Relaxed structures: R-3c TeO3(0001) on P63/mmc BN(0001)

2 cells of TeO3(0001) on 8 of BN(0001), with [2-1-10] along [11-20]; the film is strained by +2.5% and +2.5% in the plane and −2.7% along its normal. The learned potential PET-MAD placed the film on the substrate, for up to three pairs of terminations. DFT then relaxed up to 6 Å on each side of the interface, with the rest of the substrate held and the rest of the film rigid, and the same atoms of each slab alone.

The interface (48 B, 48 N, 54 O and 18 Te atoms), relaxed in r2SCAN+rVV10:
168
Lattice="5.0046 0 0 0 8.6682 0 0 0 53.76" pbc="T T F"
N 1.268 0.723 7.428
N 3.77 0.723 7.428
B 0.017 1.445 7.429
B 2.519 1.445 7.429
N 0.017 2.89 7.428
N 2.519 2.89 7.428
B 1.268 3.612 7.429
B 3.77 3.612 7.429
N 1.268 5.057 7.428
N 3.77 5.057 7.428
B 0.017 5.779 7.429
B 2.519 5.779 7.429
N 0.017 7.224 7.428
N 2.519 7.224 7.428
B 1.268 7.946 7.429
B 3.77 7.946 7.429
B 1.242 0.713 10.752
B 3.744 0.713 10.752
N 2.493 1.436 10.751
N 4.995 1.436 10.751
B 2.493 2.88 10.752
B 4.995 2.88 10.752
N 1.241 3.603 10.751
N 3.744 3.603 10.751
B 1.242 5.047 10.752
B 3.744 5.047 10.752
N 2.493 5.77 10.751
N 4.995 5.77 10.751
B 2.493 7.214 10.752
B 4.995 7.214 10.752
N 1.241 7.937 10.751
N 3.744 7.937 10.751
N 1.251 0.722 14.12
N 3.753 0.722 14.12
B 0 1.445 14.12
B 2.502 1.445 14.12
N 0 2.889 14.12
N 2.502 2.889 14.12
B 1.251 3.612 14.12
B 3.753 3.612 14.12
N 1.251 5.056 14.12
N 3.753 5.056 14.12
B 0 5.779 14.12
B 2.502 5.779 14.12
N 0 7.223 14.12
N 2.502 7.223 14.12
B 1.251 7.946 14.12
B 3.753 7.946 14.12
B 1.251 0.722 17.356
B 3.753 0.722 17.356
N 0 1.445 17.356
N 2.502 1.445 17.356
B 0 2.889 17.356
B 2.502 2.889 17.356
N 1.251 3.612 17.356
N 3.753 3.612 17.356
B 1.251 5.056 17.356
B 3.753 5.056 17.356
N 0 5.779 17.356
N 2.502 5.779 17.356
B 0 7.223 17.356
B 2.502 7.223 17.356
N 1.251 7.946 17.356
N 3.753 7.946 17.356
N 1.252 0.742 20.585
N 3.755 0.743 20.584
B 0.001 1.465 20.588
B 2.503 1.464 20.588
N 0.001 2.91 20.588
N 2.504 2.909 20.588
B 1.252 3.632 20.594
B 3.754 3.632 20.594
N 1.252 5.076 20.596
N 3.754 5.077 20.595
B 0.001 5.799 20.599
B 2.503 5.799 20.598
N 0.001 7.244 20.591
N 2.503 7.243 20.593
B 1.252 7.965 20.593
B 3.754 7.966 20.592
N 2.492 1.494 23.748
B 1.238 0.768 23.795
B 3.744 0.768 23.786
N 4.993 1.494 23.784
B 2.491 2.943 23.797
B 4.992 2.939 23.807
N 1.239 3.662 23.819
N 3.742 3.659 23.798
B 1.24 5.108 23.845
N 4.997 5.83 23.824
B 2.491 7.273 23.837
N 1.241 7.996 23.817
N 3.741 7.996 23.806
B 3.746 5.106 23.865
N 2.492 5.829 23.861
B 4.994 7.272 23.851
O 1.849 1.546 26.245
O 4.026 4.7 26.454
O 4.883 7.413 26.655
Te 4.344 6.013 27.641
Te 1.743 1.571 28.014
O 3.446 1.797 28.743
O 3.204 7.239 28.694
O 0.787 3 28.756
O 1.015 0.095 28.872
O 0.854 5.958 28.873
O 3.571 4.576 28.991
Te 1.764 7.264 29.943
Te 4.225 3.153 29.983
O 4.908 1.62 30.957
O 2.623 3.144 31.031
O 0.16 7.503 30.984
O 2.684 8.646 30.966
O 0.182 4.372 31.081
O 2.458 5.902 31.07
Te 4.26 0.149 32.083
Te 1.762 4.473 32.142
O 0.847 0.248 33.188
O 3.381 1.494 33.177
O 1.069 3.011 33.17
O 3.35 4.582 33.188
O 0.879 5.828 33.177
O 3.571 7.345 33.17
Te 1.766 1.584 34.235
Te 4.268 5.918 34.235
O 2.463 0.158 35.304
O 0.151 1.673 35.294
O 2.686 2.917 35.283
O 4.965 4.492 35.304
O 2.653 6.007 35.294
O 0.184 7.252 35.283
Te 4.269 3.027 36.351
Te 1.767 7.362 36.351
O 0.879 0.049 37.407
O 3.571 1.566 37.401
O 0.847 3.138 37.418
O 3.381 4.383 37.407
O 1.069 5.9 37.401
O 3.35 7.472 37.418
Te 4.268 0.139 38.466
Te 1.766 4.473 38.466
O 2.653 0.228 39.524
O 0.184 1.473 39.513
O 2.463 3.047 39.534
O 0.151 4.562 39.524
O 2.686 5.807 39.513
O 4.965 7.382 39.534
Te 1.782 1.573 40.603
Te 4.27 5.918 40.566
O 0.855 6.007 41.643
O 1.097 0.112 41.737
O 3.38 1.721 41.712
O 0.898 2.908 41.706
O 3.544 4.5 41.67
O 3.411 7.254 41.705
Te 4.291 3.106 42.744
Te 1.785 7.269 42.734
O 0.041 1.617 43.823
O 0.2 4.418 43.818
O 2.415 5.889 43.842
O 2.809 3.071 43.967
O 0.219 7.413 43.972
O 2.567 8.646 43.965
Te 4.27 0.175 44.722
Te 1.754 4.306 45.048
O 1.013 2.988 46.058
O 2.646 5.29 46.282
O 4.258 0.216 46.49

The strained slab of R-3c TeO3(0001) alone (54 O and 18 Te atoms), relaxed in r2SCAN+rVV10:
72
Lattice="5.0046 0 0 0 8.6682 0 0 0 33.6" pbc="T T F"
O 1.76 1.581 6.686
O 3.916 4.904 6.875
O 4.964 7.603 7.204
Te 4.369 6.154 8.063
Te 1.745 1.588 8.442
O 3.439 1.804 9.197
O 0.8 3.003 9.213
O 3.214 7.314 9.177
O 1.023 0.168 9.39
O 3.591 4.575 9.401
O 0.84 6.011 9.364
Te 4.225 3.183 10.414
Te 1.769 7.31 10.404
O 2.685 0.015 11.448
O 4.905 1.662 11.424
O 2.633 3.172 11.491
O 0.188 4.389 11.533
O 2.466 5.937 11.521
O 0.169 7.538 11.459
Te 4.265 0.188 12.535
Te 1.768 4.504 12.584
O 0.853 0.283 13.64
O 3.386 1.528 13.63
O 1.075 3.046 13.623
O 3.355 4.617 13.64
O 0.884 5.862 13.63
O 3.577 7.38 13.623
Te 1.772 1.618 14.688
Te 4.274 5.952 14.688
O 0.157 1.707 15.746
O 2.692 2.952 15.736
O 2.659 6.041 15.746
O 0.19 7.286 15.736
O 2.469 0.193 15.757
O 4.971 4.527 15.757
Te 4.275 3.062 16.803
Te 1.772 7.396 16.803
O 0.884 0.084 17.86
O 3.577 1.601 17.853
O 0.853 3.172 17.871
O 3.386 4.418 17.86
O 1.075 5.935 17.853
O 3.355 7.506 17.871
Te 4.274 0.174 18.918
Te 1.772 4.508 18.918
O 2.659 0.262 19.976
O 0.19 1.507 19.966
O 2.469 3.082 19.987
O 0.157 4.596 19.976
O 2.692 5.841 19.966
O 4.971 7.416 19.987
Te 4.276 5.953 21.019
Te 1.787 1.608 21.056
O 3.55 4.534 22.122
O 0.861 6.041 22.096
O 1.103 0.147 22.19
O 3.386 1.756 22.165
O 0.903 2.942 22.159
O 3.417 7.289 22.157
Te 4.296 3.141 23.197
Te 1.791 7.303 23.187
O 0.047 1.652 24.276
O 0.205 4.453 24.271
O 2.421 5.923 24.295
O 2.572 0.012 24.417
O 2.814 3.106 24.419
O 0.224 7.447 24.425
Te 4.276 0.21 25.174
Te 1.759 4.34 25.5
O 1.019 3.022 26.51
O 2.652 5.325 26.735
O 4.264 0.25 26.942
